Relaxed point defects in Zn3P2O8 (P21/c)

Each is one defect in a periodic cell, named by the atoms that it adds and removes. Nearby atoms may have rearranged, and its site needn't be the most stable one. Unless it was free, the lattice is the bulk crystal's, which may come from another functional.

One O vacancy (O63P16Zn24, charge +2), loosely relaxed in r2SCAN:
103
Lattice="-4.8675 0 -8.0273 8.2706 -9.1374 0.0032 -8.2706 -9.1374 -0.0032" pbc="T T T"
Zn -9.789 -11.583 -7.791
Zn -1.577 -11.557 -7.797
Zn -10.825 -8.13 -7.56
O -11.303 -10.057 -7.462
Zn -2.669 -8.095 -7.529
O -5.446 -10.759 -7.387
O -2.973 -10.04 -7.402
O -1.949 -15.371 -7.315
O -5.497 -1.59 -7.316
O -3.933 -13.91 -7.195
O -1.994 -6.219 -7.212
O -3.921 -4.705 -7.13
Zn -5.425 -12.665 -7.048
O -8.546 -10.249 -6.976
O -0.252 -10.134 -7.028
Zn -5.43 -3.53 -6.899
P -4.263 -10.17 -6.559
O -7.299 -6.653 -6.593
O 1.019 -6.571 -6.645
P -2.608 -14.252 -6.497
P -4.254 -1.041 -6.538
O -1.713 -12.995 -6.414
P -2.621 -5.057 -6.404
O -1.655 -3.862 -6.404
O -4.552 -8.744 -6.103
O 3.783 -8.768 -5.998
O -6.815 -13.285 -5.923
O -6.899 -4.186 -5.939
O -9.743 -8.465 -5.695
P -8.851 -9.716 -5.561
P -0.505 -9.615 -5.602
O -1.421 -8.392 -5.625
Zn 2.158 -7.974 -5.596
O -4.063 -11.193 -5.454
P -7.136 -5.622 -5.485
P 1.166 -5.556 -5.454
O -4.068 -2.109 -5.473
O -2.893 -14.771 -5.07
Zn -6.015 -8.125 -5.067
O -2.887 -5.542 -4.974
O 0.859 -9.244 -4.92
O -7.534 -9.352 -4.85
O -0.163 -14.659 -4.653
O -9.535 -10.798 -4.718
O -1.048 -10.739 -4.696
O -5.954 -6.203 -4.66
O 2.333 -6.23 -4.668
Zn -0.648 -12.748 -4.573
O -0.131 -5.49 -4.646
Zn -1.559 -16.128 -4.416
Zn -0.601 -3.547 -4.416
Zn -1.691 -6.995 -4.217
Zn -3.378 -11.307 -3.686
Zn -3.284 -2.176 -3.721
Zn -4.296 -14.769 -3.594
Zn -4.379 -5.603 -3.505
O -4.765 -12.829 -3.447
O 1.025 -12.192 -3.417
O -7.222 -12.124 -3.354
O -4.759 -3.625 -3.375
O -3.62 -7.477 -3.291
O -3.399 -16.62 -3.22
Zn 0.603 -10.373 -3.229
O -5.603 -8.964 -3.176
O -2.011 -12.622 -3.015
Zn -7.1 -10.207 -3.011
O -2.011 -3.502 -2.924
O -0.534 -16.391 -2.785
P -6.02 -12.714 -2.557
O -0.71 -7.074 -2.564
P 2.212 -12.706 -2.542
P -4.279 -8.6 -2.476
O -3.365 -9.836 -2.397
O 4.824 -9.875 -2.311
O 1.98 -14.164 -2.121
O 1.991 -4.998 -2.07
P 4.795 -8.393 -2.018
O -8.538 -9.637 -1.849
O -0.153 -9.48 -1.827
P -0.542 -17.307 -1.606
O -3.211 -14.354 -1.63
P -2.268 -13.126 -1.579
O -3.192 -5.316 -1.627
O -5.804 -11.678 -1.462
P -2.321 -4.059 -1.518
O 2.311 -11.719 -1.404
P -0.524 -8.061 -1.423
Zn 0.577 -14.756 -1.001
O 6.178 -8.228 -1.05
O -4.585 -8.089 -1.047
O 3.792 -7.933 -0.978
Zn 0.531 -5.526 -0.993
O -0.95 -13.524 -0.9
O -1.003 -4.356 -0.784
O -2.907 -12.015 -0.742
O -3.041 -2.967 -0.704
O -1.821 -8.219 -0.606
O 0.618 -7.428 -0.577
O 0.345 -16.677 -0.524
Zn 6.085 -10.381 -0.385
Zn -2.236 -10.143 -0.406
Zn -3.308 -6.735 -0.265
Zn 4.613 -6.256 -0.061

One Zn vacancy (O64P16Zn23, charge -2), loosely relaxed in r2SCAN:
103
Lattice="-4.8675 0 -8.0273 8.2706 -9.1374 0.0032 -8.2706 -9.1374 -0.0032" pbc="T T T"
Zn -1.535 -11.564 -7.766
Zn -9.87 -11.489 -7.741
Zn -2.627 -8.106 -7.583
O -5.488 -10.78 -7.413
O -11.318 -10.218 -7.431
O -3.032 -10.058 -7.441
O -5.527 -1.629 -7.406
O -1.802 -15.139 -7.322
O -1.906 -6.243 -7.311
O -3.865 -4.729 -7.216
O -3.864 -13.8 -7.15
Zn -5.452 -12.684 -7.025
O -0.303 -10.183 -6.97
O -8.523 -10.226 -6.948
Zn -5.371 -3.509 -6.926
P -4.316 -10.162 -6.594
O -7.279 -6.65 -6.586
O 0.943 -6.606 -6.584
P -4.293 -1.039 -6.604
P -2.526 -14.163 -6.457
P -2.547 -5.102 -6.509
O -1.62 -3.882 -6.456
O -1.712 -12.851 -6.271
O -4.611 -8.727 -6.181
O 3.677 -8.782 -6.108
O -6.833 -13.316 -5.901
O -6.799 -4.214 -5.92
P -0.602 -9.657 -5.552
O -1.52 -8.422 -5.642
P -8.838 -9.71 -5.524
O -9.687 -8.469 -5.538
P -7.107 -5.634 -5.468
P 1.137 -5.605 -5.457
O -4.135 -11.14 -5.447
O -4.229 -2.081 -5.449
O -2.849 -14.73 -5.051
Zn 2.288 -8.127 -5.077
O -2.86 -5.588 -5.079
Zn -6.029 -8.171 -5.044
O 0.713 -9.265 -4.858
O -7.486 -9.44 -4.818
O -9.535 -10.852 -4.744
O -1.231 -10.755 -4.69
O -0.12 -14.633 -4.628
O -5.938 -6.247 -4.632
O 2.311 -6.218 -4.638
O -0.137 -5.488 -4.595
Zn -0.551 -12.688 -4.458
Zn -0.542 -3.538 -4.445
Zn -1.644 -16.155 -4.334
Zn -1.664 -7.009 -4.255
Zn -3.208 -11.283 -3.77
Zn -3.217 -2.134 -3.82
Zn -4.289 -14.744 -3.589
O -4.732 -12.814 -3.482
Zn -4.3 -5.621 -3.544
O 1.089 -12.06 -3.406
O -7.189 -12.049 -3.372
O -3.575 -7.49 -3.408
O -4.739 -3.682 -3.408
O 4.61 -7.472 -3.28
O -5.506 -9.018 -3.238
O 2.645 -8.955 -3.189
O -1.975 -12.677 -2.976
Zn 1.134 -10.156 -3.026
O -2.015 -3.531 -2.959
Zn -7.073 -10.115 -2.844
O -0.846 -16.239 -2.616
P -5.986 -12.658 -2.596
P 2.247 -12.692 -2.564
O -0.744 -7.091 -2.561
O -3.261 -9.824 -2.462
P -4.202 -8.593 -2.516
P 3.965 -8.607 -2.482
O 4.861 -9.856 -2.432
O 1.917 -14.105 -2.128
O 1.982 -4.931 -2.1
O -8.62 -9.522 -1.937
O -0.208 -9.509 -1.885
O -3.198 -14.397 -1.606
O -3.206 -5.295 -1.602
P -0.633 -17.216 -1.474
P -2.262 -13.174 -1.538
O -5.73 -11.619 -1.517
P -2.323 -4.043 -1.53
O 2.427 -11.686 -1.436
P -0.547 -8.098 -1.431
O -4.505 -8.085 -1.136
O 3.658 -8.11 -1.052
Zn 0.53 -5.547 -1.05
Zn 0.679 -14.797 -0.87
O -0.943 -13.557 -0.844
O -0.993 -4.364 -0.821
O -2.905 -12.039 -0.737
O -2.997 -2.915 -0.727
O 0.487 -16.646 -0.623
O -1.8 -8.235 -0.567
O 6.323 -8.232 -0.647
O 0.636 -7.453 -0.634
Zn 6.042 -10.191 -0.474
Zn -2.308 -10.138 -0.444
Zn 4.939 -6.725 -0.281
Zn -3.557 -6.74 -0.136

One Zn vacancy (O64P16Zn23, charge -1, atomic moments summing to 0.9 μB), loosely relaxed in r2SCAN:
103
Lattice="-4.8675 0 -8.0273 8.2706 -9.1374 0.0032 -8.2706 -9.1374 -0.0032" pbc="T T T"
Zn -1.547 -11.564 -7.763
Zn -9.827 -11.507 -7.77
Zn -2.631 -8.103 -7.581
O -5.49 -10.778 -7.413
O -11.3 -10.207 -7.438
O -3.031 -10.057 -7.442
O -5.51 -1.664 -7.428
O -1.814 -15.154 -7.32
O -1.907 -6.238 -7.315
O -3.868 -4.725 -7.215
O -3.858 -13.788 -7.143
Zn -5.453 -12.677 -7.005
O -0.302 -10.187 -6.973
Zn -5.409 -3.554 -6.963
O -8.532 -10.213 -6.941
P -4.317 -10.159 -6.595
O -7.304 -6.652 -6.571
O 0.962 -6.609 -6.592
P -4.296 -1.052 -6.634
P -2.521 -14.163 -6.453
P -2.55 -5.099 -6.508
O -1.626 -3.874 -6.459
O -1.697 -12.859 -6.273
O 3.658 -8.771 -6.192
O -4.614 -8.722 -6.188
O -6.838 -13.315 -5.897
O -6.819 -4.213 -5.907
P -0.597 -9.655 -5.556
O -1.507 -8.417 -5.646
P -8.848 -9.717 -5.509
O -9.716 -8.483 -5.511
P -7.12 -5.636 -5.454
P 1.141 -5.607 -5.46
O -4.136 -11.133 -5.445
O -4.212 -2.029 -5.441
Zn 2.284 -8.117 -5.103
O -2.858 -5.584 -5.078
O -2.851 -14.731 -5.049
Zn -6.027 -8.172 -5.045
O 0.729 -9.269 -4.873
O -7.502 -9.428 -4.802
O -9.537 -10.861 -4.733
O -1.224 -10.751 -4.69
O -0.125 -14.642 -4.598
O -5.941 -6.249 -4.634
O 2.322 -6.22 -4.646
O -0.134 -5.502 -4.6
Zn -0.546 -12.683 -4.455
Zn -0.538 -3.551 -4.448
Zn -1.648 -16.139 -4.333
Zn -1.659 -7.006 -4.26
Zn -3.19 -11.267 -3.78
Zn -3.216 -2.161 -3.795
Zn -4.292 -14.735 -3.584
Zn -4.304 -5.622 -3.553
O -4.726 -12.803 -3.472
O -7.19 -12.06 -3.375
O 1.089 -12.039 -3.405
O -3.576 -7.49 -3.399
O -4.741 -3.674 -3.424
O 4.641 -7.468 -3.29
O -5.511 -9.008 -3.233
O 2.678 -8.956 -3.229
O -1.975 -12.667 -2.965
Zn 1.134 -10.129 -3.026
O -2.013 -3.548 -2.96
Zn -7.057 -10.132 -2.853
O -0.805 -16.296 -2.623
P -5.985 -12.661 -2.596
P 2.247 -12.677 -2.573
O -0.756 -7.08 -2.555
O -3.268 -9.827 -2.45
P -4.204 -8.593 -2.512
P 3.985 -8.604 -2.494
O 4.884 -9.853 -2.434
O 1.918 -14.097 -2.143
O 1.995 -4.934 -2.095
O -8.574 -9.544 -1.878
O -0.216 -9.5 -1.884
O -3.195 -14.403 -1.606
O -3.221 -5.306 -1.604
P -0.635 -17.248 -1.452
P -2.27 -13.171 -1.533
O -5.753 -11.612 -1.513
P -2.33 -4.06 -1.532
O 2.438 -11.68 -1.441
P -0.553 -8.087 -1.428
O -4.515 -8.085 -1.13
O 3.66 -8.108 -1.069
Zn 0.539 -5.55 -1.055
Zn 0.687 -14.74 -0.86
O -0.954 -13.552 -0.829
O -1.001 -4.387 -0.822
O -2.923 -12.04 -0.725
O -2.997 -2.929 -0.728
O 0.462 -16.6 -0.606
O -1.809 -8.229 -0.562
O 6.327 -8.248 -0.636
O 0.633 -7.452 -0.632
Zn 5.999 -10.208 -0.462
Zn -2.293 -10.14 -0.448
Zn 4.904 -6.713 -0.26
Zn -3.55 -6.742 -0.14

One P vacancy (O64P15Zn24, charge -5), loosely relaxed in r2SCAN:
103
Lattice="-4.8675 0 -8.0273 8.2706 -9.1374 0.0032 -8.2706 -9.1374 -0.0032" pbc="T T T"
Zn -9.777 -11.565 -7.754
Zn -1.245 -11.461 -7.812
O -11.172 -10.074 -7.518
Zn -10.95 -8.071 -7.49
O -5.509 -10.837 -7.357
O -3.061 -10.136 -7.361
Zn -2.629 -8.138 -7.421
O -5.41 -1.532 -7.387
O -1.906 -15.332 -7.288
O -3.774 -13.738 -7.282
O -8.449 -10.126 -7.192
O -2.136 -6.202 -7.169
Zn -5.608 -3.376 -7.152
O -4.01 -4.629 -7.097
Zn -5.418 -12.753 -6.971
O -0.296 -10.198 -6.719
O 0.906 -6.522 -6.684
O -7.298 -6.426 -6.591
P -4.176 -1.074 -6.633
P -2.492 -14.141 -6.49
O -1.507 -12.96 -6.472
P -4.336 -10.199 -6.545
P -2.692 -5.032 -6.405
O -1.698 -3.859 -6.412
O -4.64 -8.747 -6.175
O 3.933 -8.761 -6.117
O -6.76 -13.364 -5.821
O -6.766 -4.043 -5.83
P -8.688 -9.714 -5.735
O -9.641 -8.512 -5.727
O -3.904 -2.143 -5.59
O -1.71 -8.474 -5.474
P 1.152 -5.686 -5.475
P -0.67 -9.633 -5.374
P -7.095 -5.473 -5.418
O -4.224 -11.136 -5.349
O -2.865 -14.505 -5.09
O -9.2 -10.893 -4.958
O -7.359 -9.326 -5.046
Zn -5.941 -8.02 -5.008
O -2.943 -5.484 -4.945
O 2.28 -6.333 -4.658
O -5.868 -6.139 -4.684
O 0.54 -9.094 -4.625
O -0.149 -5.53 -4.632
O -0.024 -14.504 -4.501
O -1.32 -10.781 -4.525
Zn 2.971 -8.207 -4.488
Zn -0.592 -12.652 -4.425
Zn -0.617 -3.599 -4.432
Zn -1.644 -6.93 -4.281
Zn -2.074 -17.266 -3.883
Zn -3.224 -11.286 -3.72
Zn -3.692 -1.963 -3.701
Zn -4.181 -14.729 -3.614
Zn -4.34 -5.525 -3.462
O -4.746 -12.861 -3.417
O -7.175 -12.079 -3.382
O 4.479 -7.398 -3.45
O -4.845 -3.562 -3.386
O 2.91 -9.764 -3.326
O -3.642 -7.482 -3.306
O 0.943 -12.056 -3.165
Zn -7.211 -10.148 -3.182
O -5.565 -8.998 -3.216
Zn 1.107 -10.054 -2.964
O 5.747 -9.831 -3.003
O -2.01 -3.649 -3.019
O -2.031 -12.688 -2.919
O -0.522 -16.609 -2.847
P -6.022 -12.725 -2.562
P 2.182 -12.665 -2.465
P -4.287 -8.589 -2.467
O -0.807 -7.089 -2.55
O -3.367 -9.831 -2.358
O 1.981 -14.158 -2.17
Zn 4.328 -8.996 -2.072
O 1.869 -4.991 -2.123
O -0.325 -9.499 -1.782
O -8.167 -9.615 -1.692
O -3.251 -5.329 -1.658
P -2.351 -4.046 -1.593
P -0.426 -17.346 -1.502
O -3.199 -14.437 -1.538
P -2.298 -13.218 -1.499
O -5.765 -11.765 -1.428
P -0.62 -8.039 -1.391
O 2.396 -11.831 -1.234
O -4.616 -8.051 -1.068
Zn 0.616 -14.704 -0.988
Zn 0.572 -5.53 -0.872
O -0.951 -13.56 -0.831
O -1.057 -4.441 -0.824
O -3.026 -2.964 -0.802
O 0.702 -16.562 -0.691
O -2.914 -12.078 -0.68
O 6.555 -8.123 -0.74
Zn -2.148 -10.191 -0.567
O 3.613 -8.138 -0.639
O 0.547 -7.442 -0.572
O -1.902 -8.154 -0.547
Zn 5.006 -6.931 -0.339
Zn -3.42 -6.657 -0.196

One P vacancy (O64P15Zn24, charge -4, atomic moments summing to 0.9 μB), loosely relaxed in r2SCAN:
103
Lattice="-4.8675 0 -8.0273 8.2706 -9.1374 0.0032 -8.2706 -9.1374 -0.0032" pbc="T T T"
Zn -9.781 -11.555 -7.763
Zn -1.269 -11.489 -7.757
Zn -10.935 -8.076 -7.559
O -11.181 -10.051 -7.518
O -5.485 -10.837 -7.351
O -3.028 -10.138 -7.354
Zn -2.64 -8.126 -7.392
O -5.402 -1.508 -7.373
O -1.906 -15.346 -7.317
O -3.82 -13.819 -7.235
O -8.447 -10.158 -7.156
O -2.097 -6.194 -7.187
Zn -5.592 -3.359 -7.179
O -3.991 -4.626 -7.115
Zn -5.424 -12.755 -6.978
O -0.253 -10.229 -6.709
O 0.906 -6.559 -6.644
O -7.27 -6.411 -6.625
P -4.171 -1.056 -6.612
P -2.519 -14.203 -6.469
P -4.306 -10.208 -6.539
O -1.578 -12.987 -6.409
P -2.673 -5.027 -6.421
O -1.686 -3.845 -6.414
O -4.598 -8.751 -6.165
O 3.938 -8.754 -6.071
O -6.741 -4.034 -5.85
O -6.753 -13.381 -5.816
P -8.689 -9.708 -5.709
O -9.628 -8.492 -5.746
O -3.891 -2.131 -5.576
O -1.606 -8.461 -5.473
P 1.149 -5.692 -5.452
P -0.595 -9.644 -5.365
P -7.076 -5.465 -5.445
O -4.19 -11.143 -5.344
O -2.864 -14.667 -5.08
O -7.358 -9.321 -5.029
Zn -5.931 -8.024 -5.026
O -2.926 -5.49 -4.965
O -9.232 -10.856 -4.898
O -5.859 -6.142 -4.703
O 0.65 -9.144 -4.621
O 2.273 -6.348 -4.626
O -0.149 -5.515 -4.61
O -0.013 -14.505 -4.537
O -1.264 -10.765 -4.496
Zn 2.874 -8.263 -4.503
Zn -0.578 -12.658 -4.415
Zn -0.609 -3.584 -4.438
Zn -1.637 -6.931 -4.264
Zn -2.08 -17.03 -4.01
Zn -3.198 -11.273 -3.713
Zn -3.616 -2.072 -3.695
Zn -4.244 -14.721 -3.617
Zn -4.335 -5.543 -3.495
O -4.745 -12.841 -3.418
O -7.181 -12.075 -3.381
O 4.427 -7.412 -3.443
O -4.854 -3.596 -3.359
O 2.96 -9.789 -3.25
O -3.625 -7.483 -3.314
O -5.564 -8.986 -3.206
O 0.951 -12.077 -3.142
Zn -7.175 -10.144 -3.143
O 5.66 -9.703 -3.11
O -2.068 -3.542 -3.039
O -0.573 -16.549 -2.858
O -2.031 -12.708 -2.934
Zn 1.135 -10.101 -2.91
P -6.022 -12.711 -2.562
P -4.274 -8.586 -2.472
O -0.787 -7.088 -2.537
P 2.175 -12.71 -2.434
O -3.358 -9.827 -2.356
O 1.958 -14.202 -2.157
Zn 4.315 -8.898 -2.108
O 1.89 -4.983 -2.12
O -8.344 -9.636 -1.793
O -0.295 -9.501 -1.771
O -3.218 -5.311 -1.685
O -3.227 -14.436 -1.555
P -2.359 -4.007 -1.605
P -0.519 -17.344 -1.542
P -2.308 -13.224 -1.51
O -5.778 -11.74 -1.432
P -0.599 -8.044 -1.381
O 2.389 -11.89 -1.194
O -4.598 -8.042 -1.073
Zn 0.583 -14.75 -0.981
Zn 0.568 -5.524 -0.888
O -1.029 -4.374 -0.889
O -0.973 -13.587 -0.827
O 6.438 -8.113 -0.816
O -3.043 -2.942 -0.799
O 0.623 -16.625 -0.7
O -2.913 -12.075 -0.694
O 3.623 -8.171 -0.616
O 0.562 -7.434 -0.559
Zn -2.149 -10.189 -0.546
O -1.885 -8.164 -0.544
Zn 4.946 -6.865 -0.288
Zn -3.397 -6.645 -0.219

One interstitial Zn atom (O64P16Zn25, charge +2), loosely relaxed in r2SCAN:
105
Lattice="-4.8675 0 -8.0273 8.2706 -9.1374 0.0032 -8.2706 -9.1374 -0.0032" pbc="T T T"
Zn -1.328 -11.708 -7.816
Zn -9.807 -11.583 -7.756
Zn -2.456 -8.146 -7.74
Zn -10.932 -8.12 -7.482
O -5.441 -1.695 -7.474
O -11.268 -10.099 -7.428
O -3.195 -9.883 -7.428
O -1.939 -15.342 -7.265
O -1.951 -6.293 -7.277
O -5.569 -10.726 -7.243
Zn -5.172 -6.766 -7.202
Zn -5.411 -3.604 -7.21
O -3.891 -13.82 -7.113
Zn -5.47 -12.65 -7.012
O -0.285 -10.226 -7.048
O -4.095 -5.065 -6.968
O -8.543 -10.209 -6.921
O -7.1 -6.375 -6.795
P -4.301 -1.071 -6.607
P -4.415 -9.967 -6.522
P -2.57 -14.208 -6.427
O -1.621 -13 -6.384
O 0.795 -6.592 -6.431
P -2.637 -5.225 -6.432
O -1.854 -3.909 -6.433
O 3.667 -8.757 -6.221
O -4.871 -8.492 -6.207
O -6.87 -13.296 -5.898
O -6.711 -4.07 -5.854
O -1.507 -8.53 -5.69
P -0.567 -9.743 -5.606
O -9.751 -8.411 -5.635
P -8.872 -9.672 -5.514
P -7.045 -5.499 -5.497
O -4.169 -2.033 -5.45
P 1.157 -5.569 -5.374
O -4.177 -10.698 -5.234
Zn 2.276 -8.116 -5.112
O -2.83 -14.712 -4.999
O -2.807 -5.718 -4.97
O 0.763 -9.358 -4.926
O -1.198 -10.849 -4.753
O -0.081 -14.655 -4.717
O -9.586 -10.791 -4.742
O -7.596 -9.327 -4.728
Zn -6.053 -8.186 -4.677
O -5.89 -6.225 -4.727
O 2.38 -6.204 -4.647
Zn -0.55 -3.457 -4.537
Zn -0.541 -12.707 -4.393
Zn -1.926 -7.315 -4.281
O -0.005 -5.373 -4.346
Zn -1.655 -16.169 -4.229
Zn -3.256 -2.128 -3.777
Zn -3.183 -11.245 -3.708
Zn -4.278 -14.724 -3.512
O -4.691 -12.745 -3.455
Zn -4.296 -5.563 -3.535
O -7.176 -12.074 -3.367
O -4.72 -3.625 -3.388
O 1.079 -12.105 -3.296
O 4.707 -7.498 -3.347
O 2.719 -8.962 -3.218
O -3.715 -7.528 -3.246
Zn 1.194 -10.178 -3.096
O -2 -3.526 -3.027
O -1.968 -12.635 -2.925
O -5.65 -9.006 -2.949
Zn -7.177 -10.228 -2.771
O -0.75 -7.305 -2.759
O -0.716 -16.177 -2.557
P -5.957 -12.656 -2.579
P 2.287 -12.69 -2.508
P 4.042 -8.598 -2.514
O 4.931 -9.851 -2.377
O -3.345 -9.837 -2.286
P -4.288 -8.63 -2.33
Zn 0.294 -5.646 -2.298
O 2.029 -14.142 -2.1
O 2.047 -4.952 -2.105
O -0.197 -9.642 -1.907
O -8.626 -9.484 -1.84
O -3.205 -5.28 -1.673
O -3.19 -14.408 -1.611
P -2.243 -4.072 -1.618
P -2.287 -13.162 -1.508
O -5.796 -11.639 -1.457
P -0.527 -8.222 -1.536
P -0.56 -17.165 -1.411
O 2.477 -11.714 -1.355
O 3.759 -8.034 -1.107
Zn 0.609 -14.675 -0.969
O -0.883 -4.561 -1.038
O -4.531 -8.086 -0.914
O -0.972 -13.535 -0.792
O 0.624 -7.438 -0.802
O -2.954 -12.06 -0.676
O -2.794 -2.98 -0.692
O 0.658 -16.597 -0.625
O -1.745 -8.232 -0.609
Zn 6.087 -10.13 -0.514
O 6.447 -8.11 -0.527
Zn -2.3 -10.16 -0.367
Zn 4.987 -6.668 -0.214
Zn -3.552 -6.537 -0.207

One interstitial P atom (O64P17Zn24, charge +5), loosely relaxed in r2SCAN:
105
Lattice="-4.8675 0 -8.0273 8.2706 -9.1374 0.0032 -8.2706 -9.1374 -0.0032" pbc="T T T"
Zn -1.521 -11.507 -7.819
O -11.63 -9.929 -7.702
O -3.703 -13.874 -7.452
Zn -8.551 -13.033 -7.528
O -5.465 -10.784 -7.537
O -2.986 -10.076 -7.532
Zn -2.65 -8.102 -7.515
O -10.019 -6.26 -7.491
O -9.238 -10.427 -7.156
Zn -5.223 -12.72 -7.138
O -2.021 -6.275 -7.118
O -5.63 -1.653 -7.116
Zn -3.176 -16.716 -6.903
O -0.332 -10.099 -6.91
O -3.987 -4.754 -6.923
Zn -5.536 -3.595 -6.867
P -2.418 -14.238 -6.699
P -4.269 -10.253 -6.697
O -7.251 -6.628 -6.617
O -1.543 -13.016 -6.478
P -4.437 -0.998 -6.46
O 0.869 -6.755 -6.36
O -6.897 -13.382 -6.314
P -2.667 -5.181 -6.276
O -1.679 -3.966 -6.244
O -4.49 -8.86 -6.127
O 3.617 -8.671 -6.087
O -6.938 -4.211 -5.783
O -4.11 -11.396 -5.674
P -9.08 -9.724 -5.637
O -9.998 -8.514 -5.64
Zn -6.086 -8.069 -5.594
P -0.612 -9.679 -5.455
P 1.188 -5.544 -5.478
O -3.734 -1.841 -5.477
O -2.887 -14.942 -5.368
O -7.613 -9.383 -5.443
O -1.554 -8.465 -5.448
P -7.147 -5.682 -5.407
Zn 2.117 -8.021 -4.979
O -2.882 -5.65 -4.814
O -1.251 -10.873 -4.706
O 0.714 -9.344 -4.743
O 2.458 -5.993 -4.735
O -0.189 -14.756 -4.605
Zn -0.398 -12.686 -4.615
O -9.406 -10.799 -4.637
O -5.97 -6.31 -4.623
O 0.024 -5.319 -4.506
Zn -1.453 -6.928 -4.283
Zn -0.758 -3.582 -4.27
Zn -1.635 -16.095 -4.167
Zn -3.123 -11.37 -4.017
Zn -4.169 -14.547 -3.789
O -5.617 -9.131 -3.558
O -4.761 -3.505 -3.639
Zn -3.38 -2.056 -3.571
Zn -7.356 -10.011 -3.451
O 1.018 -12.003 -3.357
Zn -4.441 -5.606 -3.425
O -3.567 -16.371 -3.214
O -2.147 -13.068 -3.166
O -4.715 -12.688 -3.248
O 2.696 -8.751 -3.173
O -7.13 -11.905 -3.054
Zn 1.238 -10.081 -2.849
O -2.018 -3.343 -2.839
P 2.3 -12.559 -2.682
O -3.326 -9.877 -2.74
P -4.431 -8.838 -2.676
O -3.981 -7.417 -2.62
O -0.735 -16.153 -2.451
P 4.016 -8.403 -2.454
O -0.825 -6.878 -2.494
P -5.963 -12.597 -2.395
O 4.945 -9.632 -2.416
O 2.146 -14.016 -2.228
O -8.379 -9.451 -1.958
O -0.304 -9.348 -1.958
O 2.026 -4.758 -1.729
P -2.137 -13.21 -1.642
O 2.554 -11.524 -1.586
O -3.23 -5.13 -1.578
P -0.463 -17.228 -1.396
P -0.641 -7.936 -1.425
P -2.315 -3.916 -1.438
Zn 0.661 -14.742 -1.34
O -3.128 -14.28 -1.088
O -0.739 -13.407 -1.083
O -5.493 -11.576 -1.079
O -5.012 -9.075 -1.105
Zn -1.861 -10.21 -0.979
O 3.707 -7.973 -1.003
O -2.727 -11.942 -0.928
Zn 0.534 -5.494 -0.818
O -1.973 -8.201 -0.653
O -0.999 -4.281 -0.724
O 0.688 -16.566 -0.574
O 5.283 -11.937 -0.625
O 6.573 -8.279 -0.48
O 0.494 -7.409 -0.517
Zn 5.912 -10.103 -0.36
P -5.418 -10.291 -0.28
Zn -3.291 -6.628 -0.342
Zn 5.106 -6.909 -0.159

One interstitial P atom (O64P17Zn24, charge +4, atomic moments summing to 0.7 μB), loosely relaxed in r2SCAN:
105
Lattice="-4.8675 0 -8.0273 8.2706 -9.1374 0.0032 -8.2706 -9.1374 -0.0032" pbc="T T T"
Zn -1.518 -11.51 -7.823
O -11.424 -9.988 -7.563
Zn -8.581 -12.913 -7.487
O -5.46 -10.792 -7.526
O -2.988 -10.05 -7.501
Zn -2.64 -8.085 -7.53
O -3.75 -13.909 -7.397
O -10.047 -6.274 -7.439
O -5.555 -1.643 -7.331
Zn -5.233 -12.714 -7.083
Zn -11.288 -7.764 -7.056
O -1.992 -6.252 -7.129
O -8.981 -10.26 -7.005
O -0.311 -10.1 -6.954
O -3.971 -4.76 -6.942
Zn -5.502 -3.561 -6.863
P -2.449 -14.247 -6.652
P -4.278 -10.229 -6.683
O -7.271 -6.658 -6.579
O -1.555 -13.02 -6.51
P -4.411 -1.043 -6.537
O 0.88 -6.78 -6.418
O -6.932 -13.397 -6.331
P -2.665 -5.187 -6.264
O 3.663 -8.713 -6.153
O -1.701 -3.952 -6.196
O -4.544 -8.836 -6.136
O -6.905 -4.218 -5.81
O -4.116 -11.363 -5.65
O -10.009 -8.45 -5.554
P -9.087 -9.675 -5.524
P -0.593 -9.679 -5.502
O -1.541 -8.468 -5.493
P 1.162 -5.577 -5.519
O -3.991 -1.968 -5.463
Zn -6.101 -8.112 -5.408
P -7.126 -5.681 -5.405
O -2.862 -14.844 -5.275
O -7.668 -9.293 -5.107
Zn 2.174 -8.043 -5.064
O 0.732 -9.33 -4.794
O 2.439 -6.009 -4.777
O -2.908 -5.707 -4.827
O -1.225 -10.872 -4.746
O -0.156 -14.715 -4.581
Zn -0.383 -12.682 -4.627
O -9.575 -10.77 -4.603
O -5.947 -6.292 -4.603
O -0.019 -5.379 -4.568
Zn -1.411 -6.938 -4.319
Zn -0.684 -3.553 -4.252
Zn -1.63 -16.064 -4.175
Zn -3.111 -11.345 -4.004
Zn -4.22 -14.554 -3.785
Zn -3.295 -2.062 -3.637
O -7.17 -12.012 -3.485
O -5.565 -9.146 -3.453
O -4.701 -3.544 -3.525
O 1.075 -11.988 -3.408
O -4.723 -12.689 -3.289
Zn -7.29 -10.049 -3.272
Zn -4.424 -5.629 -3.348
O -3.578 -16.354 -3.195
O 2.697 -8.741 -3.216
O -2.126 -12.988 -3.138
Zn 1.248 -10.071 -2.905
O -3.207 -9.8 -2.777
O -2 -3.409 -2.847
P 2.307 -12.562 -2.652
P -6.064 -12.567 -2.572
O -0.722 -16.151 -2.463
P -4.392 -8.872 -2.539
P 4.006 -8.406 -2.473
O -0.831 -6.903 -2.515
O 4.928 -9.638 -2.439
O -4.054 -7.413 -2.394
O 2.094 -14.009 -2.195
O -0.261 -9.356 -1.953
O -8.459 -9.48 -1.914
O 1.91 -4.726 -1.892
P -2.172 -13.17 -1.625
O 2.495 -11.519 -1.549
O -5.999 -11.344 -1.517
O -3.241 -5.143 -1.538
P -0.486 -17.223 -1.398
P -0.599 -7.939 -1.437
P -2.319 -3.932 -1.436
Zn 0.622 -14.731 -1.285
O -3.188 -14.223 -1.096
O -0.791 -13.395 -1.031
O -4.841 -9.255 -1.009
O 3.683 -7.99 -1.019
O -2.77 -11.891 -0.92
Zn -1.85 -10.183 -0.943
Zn 0.541 -5.47 -0.825
O 5.275 -11.929 -0.663
O -1.015 -4.298 -0.702
O 0.702 -16.598 -0.603
O -1.903 -8.195 -0.625
O 0.555 -7.389 -0.567
O 6.534 -8.228 -0.5
Zn 5.926 -10.092 -0.433
Zn -3.29 -6.675 -0.33
P -5.262 -10.569 -0.238
Zn 5.054 -6.863 -0.199
